Relaxed structures: Pm-3m PrHg(111) on P21/m MoTe2(001)

6 cells of PrHg(111) on 7 of MoTe2(001), with [1-21] along [120]; the film is strained by +3.2% and −1.2% in the plane and −0.7% along its normal. The learned potential PET-MAD placed the film on the substrate, for up to three pairs of terminations. DFT then relaxed up to 6 Å on each side of the interface, with the rest of the substrate held and the rest of the film rigid, and the same atoms of each slab alone.

The interface (36 Hg, 28 Mo, 36 Pr and 56 Te atoms), relaxed in r2SCAN+rVV10:
156
Lattice="-6.9945 6.3308 0 -10.4918 -12.6615 0 0 0 38.4" pbc="T T F"
Te -13.11 -7.62 6.542
Te -9.613 -7.62 6.542
Te -13.11 -1.29 6.542
Te -9.613 -1.29 6.542
Te -6.115 -1.289 6.542
Te -2.618 -1.29 6.542
Te -6.115 5.041 6.542
Te -11.364 -10.764 7.112
Te -14.861 -4.433 7.112
Te -11.364 -4.434 7.112
Te -7.867 -4.433 7.112
Te -4.369 -4.434 7.112
Te -7.867 1.897 7.112
Te -4.369 1.897 7.112
Mo -14.86 -8.285 8.493
Mo -11.363 -8.285 8.493
Mo -7.865 -8.285 8.493
Mo -11.363 -1.955 8.493
Mo -7.865 -1.955 8.493
Mo -4.368 -1.955 8.493
Mo -7.865 4.376 8.493
Mo -16.613 -5.998 8.693
Mo -13.115 -5.998 8.693
Mo -9.618 -5.998 8.693
Mo -6.121 -5.998 8.693
Mo -9.618 0.332 8.693
Mo -6.121 0.332 8.693
Mo -2.623 0.332 8.693
Te -13.114 -9.858 10.042
Te -9.616 -9.858 10.042
Te -13.114 -3.527 10.042
Te -9.616 -3.527 10.042
Te -6.119 -3.527 10.042
Te -9.616 2.803 10.042
Te -6.119 2.803 10.042
Te -14.863 -6.663 10.642
Te -11.366 -6.663 10.642
Te -7.869 -6.663 10.642
Te -11.366 -0.332 10.642
Te -7.869 -0.332 10.642
Te -4.372 -0.332 10.642
Te -0.874 -0.332 10.642
Te -7.927 -9.389 13.645
Te -7.873 -2.983 13.628
Te -11.357 -2.917 13.603
Te -11.397 -9.344 13.73
Te -4.309 -2.942 13.703
Te -7.843 3.391 13.796
Te -4.364 3.44 13.838
Te -9.601 -6.169 14.106
Te -6.117 -6.016 14.244
Te -9.558 0.226 14.201
Te -6.189 0.167 14.206
Te -16.617 -6.22 14.285
Te -13.132 -6.091 14.375
Te -2.623 0.239 14.363
Mo -13.167 -2.246 15.502
Mo -9.61 -8.662 15.624
Mo -6.145 -2.352 15.596
Mo -9.585 -2.263 15.574
Mo -11.146 -4.564 15.702
Mo -2.612 -2.307 15.731
Mo -13.013 -8.64 15.756
Mo -8.055 -4.604 15.759
Mo -4.175 -4.58 15.81
Mo -4.615 1.679 15.812
Mo -6.157 3.991 15.792
Mo -11.192 -10.964 15.873
Mo -15.081 -4.613 15.851
Mo -7.863 1.73 15.919
Te -11.412 -0.712 17.011
Te -7.918 -7.063 17.082
Te -11.281 -6.966 17.078
Te -4.415 -0.788 17.11
Te -7.845 -0.769 17.205
Te -0.882 -0.722 17.234
Te -14.852 -7.082 17.448
Te -13.031 -3.893 17.5
Te -2.706 2.109 17.648
Te -6.137 -4.084 17.658
Te -9.698 -3.755 17.819
Te -6.131 2.212 17.916
Te -9.647 -10.168 17.961
Te -9.615 2.404 17.972
Pr -12.099 -8.559 19.601
Pr -9.866 -0.957 19.686
Pr -5.789 -1.675 19.759
Pr -6.545 4.614 19.825
Pr -8.255 -5.55 19.876
Pr -14.318 -4.905 20.036
Hg -11.027 -3.666 21.047
Hg -2.288 -0.311 21.04
Hg -9.111 -8.584 21.14
Hg -5.469 -4.772 21.165
Hg -7.459 0.652 21.211
Hg -14.413 -7.695 21.432
Pr -9.661 2.904 21.679
Pr -4.526 1.806 21.946
Pr -13.108 -1.454 22.127
Pr -10.002 -11.728 22.27
Pr -11.379 -6.533 22.298
Pr -7.983 -2.5 22.336
Hg -12.23 -9.618 23.006
Hg -10.239 -0.101 23
Hg -5.012 -1.301 23.063
Hg -6.832 3.905 23.134
Hg -8.396 -5.652 23.21
Hg -13.825 -4.532 23.232
Pr -5.529 -4.44 24.315
Pr -10.873 -3.392 24.318
Pr -2.162 -0.276 24.296
Pr -9.149 -8.714 24.358
Pr -7.392 0.831 24.366
Pr -14.448 -7.639 24.471
Hg -11.462 -6.543 25.357
Hg -16.708 -5.488 25.357
Hg -7.965 -2.322 25.357
Hg -13.211 -1.267 25.357
Hg -4.467 1.898 25.357
Hg -9.713 2.953 25.357
Pr -12.045 -9.708 26.454
Pr -8.547 -5.488 26.454
Pr -13.793 -4.433 26.454
Pr -5.05 -1.267 26.454
Pr -10.296 -0.212 26.454
Pr -6.799 4.008 26.454
Hg -9.119 -8.638 27.637
Hg -14.365 -7.583 27.637
Hg -5.621 -4.418 27.637
Hg -10.867 -3.363 27.637
Hg -2.124 -0.197 27.637
Hg -7.37 0.858 27.637
Pr -11.433 -6.494 28.677
Pr -16.679 -5.439 28.677
Pr -7.936 -2.274 28.677
Pr -13.182 -1.219 28.677
Pr -4.439 1.947 28.677
Pr -9.685 3.002 28.677
Hg -12.003 -9.635 29.932
Hg -8.506 -5.415 29.932
Hg -13.752 -4.359 29.932
Hg -5.009 -1.194 29.932
Hg -10.254 -0.139 29.932
Hg -6.757 4.082 29.932
Pr -9.072 -8.549 30.972
Pr -14.318 -7.494 30.972
Pr -5.575 -4.329 30.972
Pr -10.821 -3.273 30.972
Pr -2.078 -0.108 30.972
Pr -7.324 0.947 30.972
Hg -11.36 -6.374 31.846
Hg -16.606 -5.319 31.846
Hg -7.863 -2.153 31.846
Hg -13.109 -1.098 31.846
Hg -4.366 2.067 31.846
Hg -9.612 3.122 31.846

The strained slab of Pm-3m PrHg(111) alone (36 Hg and 36 Pr atoms), relaxed in r2SCAN+rVV10:
72
Lattice="-6.9945 6.3308 0 -10.4918 -12.6615 0 0 0 25.6" pbc="T T F"
Pr -12.231 -9.511 7.07
Pr -8.725 -5.335 7.074
Pr -13.887 -4.233 7.074
Pr -5.151 -1.077 7.074
Pr -10.477 -0.018 7.064
Pr -6.987 4.166 7.067
Hg -14.535 -7.371 7.742
Hg -5.786 -4.207 7.747
Hg -7.511 1.023 7.742
Hg -9.261 -8.478 7.756
Hg -10.97 -3.152 7.782
Hg -2.235 0.016 7.789
Pr -9.839 -11.615 9.043
Pr -6.372 -7.381 9.096
Pr -11.626 -6.366 9.088
Pr -2.88 -3.209 9.089
Pr -8.094 -2.106 9.054
Pr -4.641 2.117 9.088
Hg -12.168 -9.491 10.154
Hg -8.68 -5.228 10.153
Hg -13.934 -4.193 10.159
Hg -5.187 -1.025 10.159
Hg -10.416 0.008 10.152
Hg -6.932 4.268 10.151
Pr -9.245 -8.371 11.199
Pr -14.483 -7.322 11.204
Pr -5.74 -4.156 11.204
Pr -10.991 -3.102 11.192
Pr -2.248 0.063 11.193
Pr -7.495 1.129 11.206
Hg -9.796 -11.492 12.295
Hg -6.299 -7.272 12.295
Hg -11.545 -6.217 12.295
Hg -2.802 -3.051 12.295
Hg -8.048 -1.996 12.295
Hg -4.55 2.224 12.295
Pr -12.128 -9.382 13.392
Pr -8.63 -5.162 13.392
Pr -13.876 -4.106 13.392
Pr -5.133 -0.941 13.392
Pr -10.379 0.114 13.392
Pr -6.882 4.335 13.392
Hg -9.202 -8.312 14.575
Hg -14.448 -7.257 14.575
Hg -5.704 -4.092 14.575
Hg -10.95 -3.037 14.575
Hg -2.207 0.129 14.575
Hg -7.453 1.184 14.575
Pr -9.768 -11.444 15.614
Pr -6.27 -7.223 15.614
Pr -11.516 -6.168 15.614
Pr -2.773 -3.003 15.614
Pr -8.019 -1.948 15.614
Pr -4.522 2.273 15.614
Hg -12.086 -9.309 16.87
Hg -8.589 -5.088 16.87
Hg -13.835 -4.033 16.87
Hg -5.092 -0.868 16.87
Hg -10.337 0.187 16.87
Hg -6.84 4.408 16.87
Pr -9.155 -8.223 17.91
Pr -14.401 -7.168 17.91
Pr -5.658 -4.003 17.91
Pr -10.904 -2.947 17.91
Pr -2.161 0.218 17.91
Pr -7.407 1.273 17.91
Hg -9.695 -11.324 18.784
Hg -6.197 -7.103 18.784
Hg -11.443 -6.048 18.784
Hg -2.7 -2.883 18.784
Hg -7.946 -1.828 18.784
Hg -4.449 2.393 18.784

The interface (36 Hg, 28 Mo, 36 Pr and 56 Te atoms), relaxed in r2SCAN+rVV10:
156
Lattice="-6.9945 6.3308 0 -10.4918 -12.6615 0 0 0 38.4" pbc="T T F"
Te -11.366 -9.033 6.532
Te -7.869 -9.033 6.532
Te -11.366 -2.703 6.532
Te -7.869 -2.703 6.532
Te -4.371 -2.703 6.532
Te -7.869 3.628 6.532
Te -4.371 3.628 6.532
Te -16.612 -5.89 7.104
Te -13.115 -5.89 7.104
Te -9.618 -5.89 7.104
Te -6.12 -5.89 7.104
Te -9.618 0.441 7.104
Te -6.12 0.441 7.104
Te -2.623 0.441 7.104
Mo -13.114 -8.364 8.481
Mo -9.616 -8.364 8.481
Mo -13.114 -2.034 8.481
Mo -9.616 -2.034 8.481
Mo -6.119 -2.034 8.481
Mo -2.622 -2.034 8.481
Mo -6.119 4.297 8.481
Mo -11.368 -10.652 8.684
Mo -14.866 -4.321 8.684
Mo -11.368 -4.321 8.684
Mo -7.871 -4.321 8.684
Mo -4.374 -4.321 8.684
Mo -7.871 2.01 8.684
Mo -4.374 2.01 8.684
Te -14.87 -6.799 10.031
Te -11.373 -6.799 10.031
Te -7.876 -6.799 10.031
Te -11.373 -0.468 10.031
Te -7.876 -0.468 10.031
Te -4.378 -0.468 10.031
Te -0.881 -0.468 10.031
Te -13.115 -9.989 10.633
Te -9.617 -9.989 10.633
Te -13.115 -3.659 10.633
Te -9.617 -3.659 10.633
Te -6.12 -3.659 10.633
Te -9.617 2.672 10.633
Te -6.12 2.672 10.633
Te -13.137 -6.258 13.617
Te -16.553 -6.211 13.609
Te -6.062 -6.159 13.678
Te -6.162 0.024 13.685
Te -9.64 0.058 13.712
Te -2.656 0.051 13.653
Te -9.615 -6.403 13.775
Te -4.383 3.264 14.117
Te -7.778 -9.361 14.205
Te -11.434 -3.042 14.165
Te -4.39 -3.009 14.176
Te -7.884 3.173 14.221
Te -11.399 -9.527 14.276
Te -7.861 -3.13 14.338
Mo -0.799 -0.59 15.52
Mo -11.569 -7.023 15.604
Mo -14.851 -6.938 15.59
Mo -4.417 -0.545 15.643
Mo -7.642 -6.883 15.674
Mo -9.865 -4.612 15.71
Mo -11.4 -0.553 15.67
Mo -7.908 -0.593 15.67
Mo -5.967 1.716 15.748
Mo -9.413 -10.926 15.751
Mo -13.091 -4.648 15.796
Mo -5.892 -4.541 15.845
Mo -9.797 1.735 15.8
Mo -2.847 1.688 15.764
Te -9.552 -8.42 17.028
Te -2.584 -2.128 17.009
Te -6.134 4.171 16.998
Te -9.72 -2.185 17.063
Te -13.148 -8.563 17.163
Te -13.076 -2.203 17.18
Te -6.087 -2.092 17.292
Te -7.949 -4.976 17.544
Te -11.41 -11.629 17.588
Te -7.859 1.253 17.625
Te -11.312 -5.486 17.72
Te -14.845 -5.354 17.837
Te -4.424 1.095 17.917
Te -11.322 1.086 17.991
Pr -8.333 -1.096 19.61
Pr -6.808 -6.773 19.676
Pr -3.902 -1.544 19.713
Pr -4.655 4.184 19.681
Pr -9.946 -9.909 19.751
Pr -12.771 -4.169 19.976
Hg -8.003 2.765 20.884
Hg -9.836 -6.899 21.036
Hg -11.251 -1.662 21.145
Hg -2.786 1.696 21.052
Hg -6.292 -2.912 21.199
Hg -15.173 -5.816 21.262
Pr -10.835 1.487 21.8
Pr -9.205 -3.928 22.029
Pr -0.648 -0.604 21.962
Pr -5.779 0.602 22.017
Pr -12.627 -7.932 22.14
Pr -7.592 -8.892 22.335
Hg -6.733 -5.751 22.974
Hg -8.672 -0.67 22.989
Hg -5.2 3.689 22.983
Hg -10.51 -10.184 23.076
Hg -12.147 -4.777 23.114
Hg -3.519 -1.758 23.055
Pr -8.095 2.555 24.227
Pr -9.839 -6.881 24.318
Pr -15.093 -5.911 24.317
Pr -6.352 -2.717 24.312
Pr -11.548 -1.623 24.277
Pr -2.907 1.492 24.255
Hg -7.518 -9.073 25.264
Hg -12.764 -8.018 25.264
Hg -4.02 -4.853 25.264
Hg -9.266 -3.798 25.264
Hg -0.523 -0.632 25.264
Hg -5.769 0.423 25.264
Pr -10.432 -10.128 26.361
Pr -6.935 -5.908 26.361
Pr -12.181 -4.853 26.361
Pr -3.438 -1.687 26.361
Pr -8.684 -0.632 26.361
Pr -5.186 3.588 26.361
Hg -9.861 -6.978 27.544
Hg -15.107 -5.923 27.544
Hg -6.364 -2.757 27.544
Hg -11.61 -1.702 27.544
Hg -2.866 1.463 27.544
Hg -8.112 2.518 27.544
Pr -12.792 -8.067 28.583
Pr -9.295 -3.846 28.583
Pr -14.541 -2.791 28.583
Pr -5.798 0.374 28.583
Pr -11.044 1.43 28.583
Pr -7.546 5.65 28.583
Hg -10.474 -10.202 29.839
Hg -6.976 -5.981 29.839
Hg -12.222 -4.926 29.839
Hg -3.479 -1.761 29.839
Hg -8.725 -0.705 29.839
Hg -5.228 3.515 29.839
Pr -9.907 -7.067 30.879
Pr -15.153 -6.012 30.879
Pr -6.41 -2.846 30.879
Pr -11.656 -1.791 30.879
Pr -2.913 1.374 30.879
Pr -8.158 2.429 30.879
Hg -12.865 -8.187 31.752
Hg -9.368 -3.966 31.752
Hg -14.614 -2.911 31.752
Hg -5.871 0.254 31.752
Hg -11.117 1.309 31.752
Hg -7.619 5.53 31.752

The interface (36 Hg, 28 Mo, 36 Pr and 56 Te atoms), relaxed in r2SCAN+rVV10:
156
Lattice="-6.9945 6.3308 0 -10.4918 -12.6615 0 0 0 38.4" pbc="T T F"
Te -13.11 -7.62 6.678
Te -9.613 -7.62 6.678
Te -13.11 -1.29 6.678
Te -9.613 -1.29 6.678
Te -6.115 -1.289 6.678
Te -2.618 -1.29 6.678
Te -6.115 5.041 6.678
Te -11.364 -10.764 7.248
Te -14.861 -4.433 7.248
Te -11.364 -4.434 7.248
Te -7.867 -4.433 7.248
Te -4.369 -4.434 7.248
Te -7.867 1.897 7.248
Te -4.369 1.897 7.248
Mo -14.86 -8.285 8.629
Mo -11.363 -8.285 8.629
Mo -7.865 -8.285 8.629
Mo -11.363 -1.955 8.629
Mo -7.865 -1.955 8.629
Mo -4.368 -1.955 8.629
Mo -7.865 4.376 8.629
Mo -16.613 -5.998 8.829
Mo -13.115 -5.998 8.829
Mo -9.618 -5.998 8.829
Mo -6.121 -5.998 8.829
Mo -9.618 0.332 8.829
Mo -6.121 0.332 8.829
Mo -2.623 0.332 8.829
Te -13.114 -9.858 10.178
Te -9.616 -9.858 10.178
Te -13.114 -3.527 10.178
Te -9.616 -3.527 10.178
Te -6.119 -3.527 10.178
Te -9.616 2.803 10.178
Te -6.119 2.803 10.178
Te -14.863 -6.663 10.778
Te -11.366 -6.663 10.778
Te -7.869 -6.663 10.778
Te -11.366 -0.332 10.778
Te -7.869 -0.332 10.778
Te -4.372 -0.332 10.778
Te -0.874 -0.332 10.778
Te -7.861 -9.324 13.826
Te -11.416 -2.999 13.81
Te -7.873 -2.982 13.838
Te -4.397 3.299 13.802
Te -7.832 3.369 13.807
Te -11.328 -9.307 13.874
Te -4.364 -2.984 13.856
Te -6.118 -6.155 14.329
Te -6.105 0.098 14.277
Te -16.542 -6.21 14.38
Te -13.192 -6.215 14.356
Te -9.653 0.232 14.409
Te -9.596 -6.066 14.451
Te -2.568 0.23 14.474
Mo -9.673 -2.288 15.738
Mo -13.193 -8.694 15.766
Mo -9.516 -8.587 15.787
Mo -13.134 -2.269 15.78
Mo -6.126 -2.34 15.806
Mo -2.573 -2.312 15.771
Mo -6.09 3.98 15.806
Mo -11.112 -10.977 15.949
Mo -11.602 -4.665 15.899
Mo -7.71 1.674 15.866
Mo -4.548 1.656 15.915
Mo -14.881 -4.628 15.977
Mo -7.667 -4.594 15.966
Mo -4.548 -4.616 15.97
Te -11.414 -7.115 17.247
Te -7.863 -7.015 17.338
Te -7.876 -0.758 17.253
Te -4.372 -0.784 17.312
Te -0.816 -0.791 17.345
Te -11.391 -0.739 17.314
Te -14.864 -7.137 17.506
Te -9.681 -4.018 17.717
Te -2.596 2.204 17.73
Te -9.553 2.266 17.739
Te -9.564 -10.133 17.946
Te -13.152 -3.894 17.903
Te -6.169 2.272 17.937
Te -6.107 -3.878 18.139
Pr -6.13 -1.165 20.002
Pr -12.657 -8.321 20.052
Hg -2.977 -2.026 20.102
Hg -9.297 -1.922 20.068
Hg -13.242 -1.436 20.081
Hg -11.527 -5.356 20.184
Pr -6.53 4.446 20.202
Hg -11.111 -11.518 20.261
Pr -8.277 -5.24 20.251
Pr -10.989 0.935 20.254
Hg -4.265 1.867 20.309
Pr -14.772 -4.456 20.543
Hg -9.618 -8.178 21.881
Hg -7.868 1.349 21.858
Hg -6.116 -3.761 22.11
Hg -11.401 -2.928 22.054
Hg -2.704 0.195 22.122
Hg -14.777 -7.18 22.165
Pr -6.633 -7.151 23.044
Pr -8.543 -1.711 23.004
Pr -10.325 -11.191 23.142
Pr -11.803 -5.978 23.093
Pr -3.088 -2.815 23.06
Pr -4.966 2.297 23.155
Hg -8.869 -4.927 23.849
Hg -10.755 0.469 23.927
Hg -7.157 4.538 23.924
Hg -12.553 -9.013 23.965
Hg -14.306 -3.935 23.996
Hg -5.593 -0.84 23.978
Pr -9.597 -8.098 25.237
Pr -14.843 -7.043 25.237
Pr -6.1 -3.877 25.237
Pr -11.345 -2.822 25.237
Pr -2.602 0.343 25.237
Pr -7.848 1.398 25.237
Hg -10.18 -11.263 26.334
Hg -6.683 -7.043 26.334
Hg -11.928 -5.987 26.334
Hg -3.185 -2.822 26.334
Hg -8.431 -1.767 26.334
Hg -4.934 2.454 26.334
Pr -12.495 -9.112 27.463
Pr -8.997 -4.891 27.463
Pr -14.243 -3.836 27.463
Pr -5.5 -0.671 27.463
Pr -10.746 0.384 27.463
Pr -7.249 4.605 27.463
Hg -9.569 -8.044 28.662
Hg -14.815 -6.989 28.662
Hg -6.072 -3.823 28.662
Hg -11.318 -2.768 28.662
Hg -2.575 0.397 28.662
Hg -7.821 1.452 28.662
Pr -10.124 -11.155 29.749
Pr -6.627 -6.935 29.749
Pr -11.872 -5.879 29.749
Pr -3.129 -2.714 29.749
Pr -8.375 -1.659 29.749
Pr -4.878 2.562 29.749
Hg -12.44 -9.018 31.053
Hg -8.943 -4.798 31.053
Hg -14.189 -3.743 31.053
Hg -5.446 -0.577 31.053
Hg -10.692 0.478 31.053
Hg -7.194 4.698 31.053
Pr -9.509 -7.923 31.845
Pr -14.755 -6.868 31.845
Pr -6.012 -3.702 31.845
Pr -11.258 -2.647 31.845
Pr -2.514 0.518 31.845
Pr -7.76 1.573 31.845

The strained slab of Pm-3m PrHg(111) alone (36 Hg and 36 Pr atoms), relaxed in r2SCAN+rVV10:
72
Lattice="-6.9945 6.3308 0 -10.4918 -12.6615 0 0 0 25.6" pbc="T T F"
Hg -10.231 -11.362 6.985
Hg -6.719 -7.141 6.98
Hg -11.971 -6.075 6.977
Hg -3.229 -2.912 6.975
Hg -8.477 -1.864 6.984
Hg -4.969 2.356 6.98
Pr -12.512 -9.18 7.839
Pr -9.01 -4.984 7.841
Pr -14.273 -3.922 7.841
Pr -5.525 -0.755 7.84
Pr -10.764 0.314 7.84
Pr -7.262 4.51 7.843
Hg -9.588 -8.126 8.833
Hg -14.837 -7.068 8.829
Hg -6.094 -3.902 8.83
Hg -11.342 -2.857 8.793
Hg -2.598 0.311 8.796
Hg -7.84 1.369 8.833
Pr -10.174 -11.284 10.08
Pr -6.652 -7.068 10.081
Pr -11.907 -5.994 10.074
Pr -3.164 -2.829 10.074
Pr -8.427 -1.787 10.079
Pr -4.904 2.429 10.081
Hg -12.481 -9.141 11.054
Hg -8.979 -4.935 11.058
Hg -14.237 -3.877 11.055
Hg -5.496 -0.712 11.055
Hg -10.733 0.356 11.055
Hg -7.231 4.562 11.06
Pr -9.557 -8.074 12.189
Pr -14.803 -7.018 12.189
Pr -6.06 -3.853 12.189
Pr -11.306 -2.798 12.189
Pr -2.563 0.367 12.189
Pr -7.809 1.423 12.189
Hg -10.14 -11.239 13.286
Hg -6.643 -7.018 13.286
Hg -11.889 -5.963 13.286
Hg -3.146 -2.798 13.286
Hg -8.392 -1.743 13.286
Hg -4.894 2.478 13.286
Pr -12.455 -9.088 14.415
Pr -8.958 -4.867 14.415
Pr -14.204 -3.812 14.415
Pr -5.461 -0.647 14.415
Pr -10.707 0.408 14.415
Pr -7.209 4.629 14.415
Hg -9.53 -8.02 15.614
Hg -14.776 -6.965 15.614
Hg -6.033 -3.799 15.614
Hg -11.278 -2.744 15.614
Hg -2.535 0.421 15.614
Hg -7.781 1.477 15.614
Pr -10.084 -11.131 16.701
Pr -6.587 -6.91 16.701
Pr -11.833 -5.855 16.701
Pr -3.09 -2.69 16.701
Pr -8.336 -1.635 16.701
Pr -4.838 2.586 16.701
Hg -12.401 -8.994 18.005
Hg -8.903 -4.774 18.005
Hg -14.149 -3.718 18.005
Hg -5.406 -0.553 18.005
Hg -10.652 0.502 18.005
Hg -7.155 4.723 18.005
Pr -9.469 -7.899 18.797
Pr -14.715 -6.844 18.797
Pr -5.972 -3.678 18.797
Pr -11.218 -2.623 18.797
Pr -2.475 0.542 18.797
Pr -7.721 1.597 18.797
